Relaxed structures from a DFT study of these cases:
- 1-octanethiol adsorbed on bare Mo(110)
- the reaction OctSH → C8H17S* + H* (by S-H scission; OctSH = 1-octanethiol) on bare Mo(110)
- the reaction OctSH → C8H17S* + H* (by C-H scission; OctSH = 1-octanethiol) on bare Mo(110)

They can include metastable forms and reference structures, such as a clean host or a free molecule. Learned potentials proposed many of the starting structures, and made any amorphous part.

A slab (C8H18Mo88S), relaxed in r2SCAN+rVV10 with the first 44 atoms held:
115
Lattice="12.9631 0 0 -6.1003 11.8623 0 0 0 30" pbc="T T F"
Mo 6.482 0 6
Mo 9.15 0.539 6
Mo 11.819 1.078 6
Mo 1.525 1.618 6
Mo 4.194 2.157 6
Mo 6.863 2.696 6
Mo 9.532 3.235 6
Mo -0.762 3.774 6
Mo 1.906 4.314 6
Mo 4.575 4.853 6
Mo 7.244 5.392 6
Mo -3.05 5.931 6
Mo -0.381 6.47 6
Mo 2.288 7.01 6
Mo 4.956 7.549 6
Mo 7.625 8.088 6
Mo -2.669 8.627 6
Mo 0 9.166 6
Mo 2.669 9.706 6
Mo 5.338 10.245 6
Mo -4.956 10.784 6
Mo -2.288 11.323 6
Mo 0 0 8.223
Mo 2.669 0.539 8.223
Mo 5.338 1.078 8.223
Mo 8.007 1.618 8.223
Mo 10.676 2.157 8.223
Mo 0.381 2.696 8.223
Mo 3.05 3.235 8.223
Mo 5.719 3.774 8.223
Mo 8.388 4.314 8.223
Mo -1.906 4.853 8.223
Mo 0.763 5.392 8.223
Mo 3.431 5.931 8.223
Mo 6.1 6.47 8.223
Mo 8.769 7.01 8.223
Mo -1.525 7.549 8.223
Mo 1.144 8.088 8.223
Mo 3.813 8.627 8.223
Mo 6.482 9.166 8.223
Mo -3.813 9.706 8.223
Mo -1.144 10.245 8.223
Mo 1.525 10.784 8.223
Mo 4.194 11.323 8.223
Mo 4.19 2.158 10.45
Mo 7.276 5.36 10.408
Mo 4.96 7.548 10.44
Mo -2.667 8.63 10.447
Mo 2.641 9.725 10.412
Mo 6.471 0.001 10.45
Mo 9.155 0.542 10.458
Mo 11.822 1.083 10.455
Mo 1.525 1.623 10.454
Mo 6.863 2.687 10.455
Mo 9.546 3.229 10.456
Mo -0.757 3.778 10.457
Mo 1.92 4.327 10.463
Mo 4.582 4.855 10.465
Mo -3.045 5.938 10.45
Mo -0.377 6.474 10.451
Mo 2.294 7.015 10.465
Mo 7.616 8.084 10.467
Mo -0.008 9.163 10.45
Mo 5.327 10.237 10.476
Mo -4.973 10.777 10.472
Mo -2.293 11.322 10.454
Mo 2.686 0.563 12.585
Mo 5.324 1.083 12.591
Mo 7.993 1.609 12.579
Mo 10.705 2.163 12.595
Mo 0.401 2.696 12.587
Mo 3.07 3.257 12.6
Mo 5.715 3.755 12.589
Mo 8.405 4.305 12.565
Mo -1.891 4.853 12.578
Mo 0.784 5.409 12.596
Mo 6.144 6.417 12.565
Mo 8.781 7.005 12.568
Mo -1.529 7.558 12.585
Mo 1.119 8.089 12.592
Mo 3.748 8.66 12.583
Mo -3.823 9.712 12.622
Mo -1.165 10.254 12.593
Mo 1.502 10.783 12.559
Mo 4.182 11.326 12.581
Mo -6.086 11.858 12.615
Mo 3.433 5.932 12.665
Mo 6.473 9.153 12.709
H 7.55 10.307 13.783
S 5.077 7.651 14.311
H 10.492 2.145 15.012
H 8.046 1.68 15.217
H 8.756 4.064 15.179
H 3.62 11.582 15.164
H 7.128 5.919 15.397
H 6.323 3.572 15.523
H 4.641 5.311 15.843
H 5.252 11.813 15.825
C 10.077 1.71 15.947
C 10.301 0.209 15.963
C 8.614 2.108 16.067
C 8.386 3.611 16.121
C 5.028 7.394 16.154
C 6.933 4.009 16.331
C 6.733 5.518 16.34
C 5.273 5.934 16.49
H 4.04 7.745 16.452
H 5.793 8.059 16.562
H 10.658 2.188 16.743
H 9.01 4.05 16.909
H 3.858 11.633 16.905
H 8.183 1.637 16.959
H 7.33 5.973 17.139
H 6.558 3.569 17.263
H 4.93 5.754 17.516

A slab (C8H18Mo88S), relaxed in r2SCAN+rVV10 with the first 44 atoms held:
115
Lattice="12.9631 0 0 -6.1003 11.8623 0 0 0 30" pbc="T T F"
Mo 6.482 0 6
Mo 9.15 0.539 6
Mo 11.819 1.078 6
Mo 1.525 1.618 6
Mo 4.194 2.157 6
Mo 6.863 2.696 6
Mo 9.532 3.235 6
Mo -0.762 3.774 6
Mo 1.906 4.314 6
Mo 4.575 4.853 6
Mo 7.244 5.392 6
Mo -3.05 5.931 6
Mo -0.381 6.47 6
Mo 2.288 7.01 6
Mo 4.956 7.549 6
Mo 7.625 8.088 6
Mo -2.669 8.627 6
Mo 0 9.166 6
Mo 2.669 9.706 6
Mo 5.338 10.245 6
Mo -4.956 10.784 6
Mo -2.288 11.323 6
Mo 0 0 8.223
Mo 2.669 0.539 8.223
Mo 5.338 1.078 8.223
Mo 8.007 1.618 8.223
Mo 10.676 2.157 8.223
Mo 0.381 2.696 8.223
Mo 3.05 3.235 8.223
Mo 5.719 3.774 8.223
Mo 8.388 4.314 8.223
Mo -1.906 4.853 8.223
Mo 0.763 5.392 8.223
Mo 3.431 5.931 8.223
Mo 6.1 6.47 8.223
Mo 8.769 7.01 8.223
Mo -1.525 7.549 8.223
Mo 1.144 8.088 8.223
Mo 3.813 8.627 8.223
Mo 6.482 9.166 8.223
Mo -3.813 9.706 8.223
Mo -1.144 10.245 8.223
Mo 1.525 10.784 8.223
Mo 4.194 11.323 8.223
Mo 1.523 1.617 10.45
Mo 6.867 2.678 10.441
Mo 1.907 4.31 10.443
Mo -3.048 5.936 10.449
Mo 4.959 7.563 10.447
Mo 9.15 0.541 10.456
Mo 11.814 1.079 10.455
Mo 4.196 2.158 10.457
Mo 9.53 3.24 10.459
Mo -0.765 3.772 10.454
Mo 4.583 4.861 10.464
Mo 7.242 5.382 10.473
Mo -0.378 6.471 10.452
Mo 2.289 7.008 10.454
Mo 7.622 8.086 10.457
Mo -2.668 8.631 10.45
Mo 0.003 9.165 10.455
Mo 2.67 9.706 10.454
Mo 5.338 10.247 10.453
Mo -4.96 10.788 10.454
Mo -2.29 11.322 10.453
Mo 0.378 11.86 10.453
Mo 3.401 5.946 12.548
Mo 2.669 0.536 12.588
Mo 5.329 1.075 12.594
Mo 7.989 1.612 12.569
Mo 10.675 2.148 12.614
Mo 0.386 2.697 12.576
Mo 3.025 3.22 12.589
Mo 5.679 3.747 12.648
Mo 8.416 4.312 12.565
Mo -1.897 4.867 12.579
Mo 0.752 5.39 12.587
Mo 8.793 7.017 12.59
Mo -1.518 7.554 12.592
Mo 1.141 8.096 12.586
Mo 3.819 8.638 12.581
Mo 6.487 9.167 12.598
Mo -3.81 9.704 12.593
Mo -1.144 10.245 12.59
Mo 1.522 10.781 12.591
Mo 4.192 11.313 12.581
Mo -6.096 11.855 12.585
Mo 6.151 6.509 12.67
S 5.757 5.128 14.645
H 10.758 2.329 14.837
H 3.618 3.374 15.152
H 3.628 5.979 15.197
H -0.359 3.647 15.558
H 6.696 4.979 15.625
H 1.668 2.248 15.709
H 1.667 4.827 15.7
H 10.167 0.94 15.763
H -0.374 1.055 15.818
C 4.291 5.306 15.76
C 10.639 1.921 15.871
H 8.732 2.896 16.147
C 3.597 3.995 16.066
C 12.043 1.774 16.443
C -0.14 3.085 16.48
C 2.139 4.198 16.468
C 1.369 2.884 16.555
C 9.721 2.875 16.615
H 10.113 3.894 16.607
H 4.633 5.846 16.646
H 4.15 3.425 16.82
H -0.48 3.718 17.306
H 11.988 1.332 17.445
H 2.068 4.754 17.409
H 1.642 2.334 17.463
H 9.599 2.564 17.656

A slab (C8H18Mo88S), relaxed in r2SCAN+rVV10 with the first 44 atoms held:
115
Lattice="12.9631 0 0 -6.1003 11.8623 0 0 0 30" pbc="T T F"
Mo 6.482 0 6
Mo 9.15 0.539 6
Mo 11.819 1.078 6
Mo 1.525 1.618 6
Mo 4.194 2.157 6
Mo 6.863 2.696 6
Mo 9.532 3.235 6
Mo -0.762 3.774 6
Mo 1.906 4.314 6
Mo 4.575 4.853 6
Mo 7.244 5.392 6
Mo -3.05 5.931 6
Mo -0.381 6.47 6
Mo 2.288 7.01 6
Mo 4.956 7.549 6
Mo 7.625 8.088 6
Mo -2.669 8.627 6
Mo 0 9.166 6
Mo 2.669 9.706 6
Mo 5.338 10.245 6
Mo -4.956 10.784 6
Mo -2.288 11.323 6
Mo 0 0 8.223
Mo 2.669 0.539 8.223
Mo 5.338 1.078 8.223
Mo 8.007 1.618 8.223
Mo 10.676 2.157 8.223
Mo 0.381 2.696 8.223
Mo 3.05 3.235 8.223
Mo 5.719 3.774 8.223
Mo 8.388 4.314 8.223
Mo -1.906 4.853 8.223
Mo 0.763 5.392 8.223
Mo 3.431 5.931 8.223
Mo 6.1 6.47 8.223
Mo 8.769 7.01 8.223
Mo -1.525 7.549 8.223
Mo 1.144 8.088 8.223
Mo 3.813 8.627 8.223
Mo 6.482 9.166 8.223
Mo -3.813 9.706 8.223
Mo -1.144 10.245 8.223
Mo 1.525 10.784 8.223
Mo 4.194 11.323 8.223
Mo 6.861 2.689 10.45
Mo -3.033 5.932 10.445
Mo 4.935 7.553 10.445
Mo -0.003 9.165 10.45
Mo -4.952 10.79 10.443
Mo -2.287 11.327 10.449
Mo 6.483 -0.001 10.459
Mo 9.153 0.535 10.461
Mo 11.82 1.085 10.454
Mo 1.524 1.619 10.453
Mo 4.196 2.149 10.453
Mo 9.525 3.238 10.456
Mo -0.763 3.778 10.455
Mo 1.911 4.309 10.453
Mo 4.582 4.854 10.456
Mo 7.25 5.402 10.465
Mo -0.381 6.47 10.451
Mo 2.286 7.004 10.45
Mo 7.62 8.08 10.467
Mo -2.673 8.621 10.453
Mo 2.665 9.705 10.46
Mo 5.342 10.248 10.455
Mo 6.479 9.197 12.548
Mo 0.006 0.018 12.59
Mo 2.658 0.54 12.587
Mo 5.335 1.072 12.605
Mo 8.014 1.611 12.596
Mo 10.685 2.159 12.584
Mo 0.382 2.694 12.594
Mo 3.048 3.233 12.587
Mo 5.715 3.758 12.576
Mo 8.396 4.29 12.555
Mo -1.898 4.858 12.583
Mo 0.766 5.394 12.588
Mo 3.432 5.923 12.593
Mo -1.527 7.551 12.597
Mo 1.139 8.074 12.582
Mo 3.8 8.616 12.579
Mo -3.807 9.732 12.583
Mo -1.149 10.237 12.577
Mo 1.522 10.776 12.591
Mo 4.197 11.331 12.583
Mo 6.072 6.428 12.659
Mo 8.8 7.052 12.661
S 7.407 6.792 14.657
H 5.464 0.646 15.1
H 7.864 1.499 15.133
H 4.988 7.884 15.344
H 7.389 9.035 15.335
H 1.352 10.923 15.324
H 3.697 11.784 15.503
H 7.537 5.783 15.564
H 3.215 9.333 15.581
H 5.584 2.303 15.736
H 5.551 10.314 15.665
C 5.867 1.265 15.923
C 7.04 8.143 15.869
C 7.37 1.087 16.037
C 5.561 8.248 16.209
C 1.693 11.499 16.205
C 3.194 11.321 16.368
C 5.134 9.691 16.469
C 3.62 9.862 16.458
H 7.694 7.984 16.728
H 5.353 0.925 16.827
H 7.76 1.689 16.865
H 5.306 7.595 17.049
H 1.164 11.056 17.059
H 9.642 0.012 17.248
H 3.168 9.385 17.335
H 5.56 10.067 17.406

A slab (C8H18Mo88S), relaxed in r2SCAN+rVV10 with the first 44 atoms held:
115
Lattice="12.9631 0 0 -6.1003 11.8623 0 0 0 30" pbc="T T F"
Mo 6.482 0 6
Mo 9.15 0.539 6
Mo 11.819 1.078 6
Mo 1.525 1.618 6
Mo 4.194 2.157 6
Mo 6.863 2.696 6
Mo 9.532 3.235 6
Mo -0.762 3.774 6
Mo 1.906 4.314 6
Mo 4.575 4.853 6
Mo 7.244 5.392 6
Mo -3.05 5.931 6
Mo -0.381 6.47 6
Mo 2.288 7.01 6
Mo 4.956 7.549 6
Mo 7.625 8.088 6
Mo -2.669 8.627 6
Mo 0 9.166 6
Mo 2.669 9.706 6
Mo 5.338 10.245 6
Mo -4.956 10.784 6
Mo -2.288 11.323 6
Mo 0 0 8.223
Mo 2.669 0.539 8.223
Mo 5.338 1.078 8.223
Mo 8.007 1.618 8.223
Mo 10.676 2.157 8.223
Mo 0.381 2.696 8.223
Mo 3.05 3.235 8.223
Mo 5.719 3.774 8.223
Mo 8.388 4.314 8.223
Mo -1.906 4.853 8.223
Mo 0.763 5.392 8.223
Mo 3.431 5.931 8.223
Mo 6.1 6.47 8.223
Mo 8.769 7.01 8.223
Mo -1.525 7.549 8.223
Mo 1.144 8.088 8.223
Mo 3.813 8.627 8.223
Mo 6.482 9.166 8.223
Mo -3.813 9.706 8.223
Mo -1.144 10.245 8.223
Mo 1.525 10.784 8.223
Mo 4.194 11.323 8.223
Mo 6.872 2.672 10.43
Mo -3.051 5.936 10.449
Mo 2.269 7.027 10.429
Mo -2.675 8.63 10.448
Mo 2.67 9.707 10.443
Mo 0.377 11.86 10.448
Mo 9.159 0.542 10.456
Mo 11.818 1.077 10.454
Mo 1.529 1.621 10.451
Mo 4.195 2.163 10.462
Mo 9.535 3.236 10.455
Mo -0.768 3.762 10.456
Mo 1.917 4.323 10.461
Mo 4.578 4.859 10.462
Mo 7.244 5.378 10.467
Mo -0.379 6.465 10.457
Mo 4.943 7.545 10.458
Mo 7.62 8.088 10.45
Mo 0 9.169 10.46
Mo 5.339 10.243 10.451
Mo -4.96 10.787 10.453
Mo -2.289 11.323 10.455
Mo 2.673 0.535 12.583
Mo 5.335 1.08 12.598
Mo 7.985 1.606 12.558
Mo 0.368 2.685 12.572
Mo 3.002 3.218 12.61
Mo 5.703 3.739 12.615
Mo 8.399 4.313 12.568
Mo -1.93 4.845 12.566
Mo 0.731 5.39 12.614
Mo 8.791 7.006 12.595
Mo -1.535 7.545 12.618
Mo 1.156 8.121 12.584
Mo 3.811 8.621 12.577
Mo 6.495 9.166 12.594
Mo -3.803 9.691 12.589
Mo -1.139 10.256 12.586
Mo 1.521 10.785 12.587
Mo 4.195 11.3 12.562
Mo -6.09 11.849 12.586
Mo 10.668 2.145 12.667
Mo 3.415 5.934 12.659
Mo 6.159 6.513 12.655
H 0.071 6.974 13.699
S 5.428 5.191 14.549
H 10.008 1.322 14.76
H 10.95 2.872 14.899
H 2.997 3.362 14.852
C 3.694 5.445 14.864
H 1.054 5.062 15.174
C 10.405 2.087 15.461
H 0.691 2.686 15.543
C 3.025 4.257 15.524
H 3.578 6.359 15.456
H 6.093 5.138 15.762
H 9.535 2.579 15.903
H 12.187 1.016 15.987
C 1.611 4.565 15.988
C 0.85 3.324 16.426
H 3.608 3.891 16.384
H -1.103 4.225 16.406
C 11.311 1.436 16.492
H 1.654 5.298 16.803
H 10.787 0.589 16.946
H 1.471 2.733 17.111
C -0.478 3.646 17.097
C -1.23 2.411 17.591
H -0.29 4.307 17.95
H 10.838 2.734 18.135
H -0.604 1.879 18.316
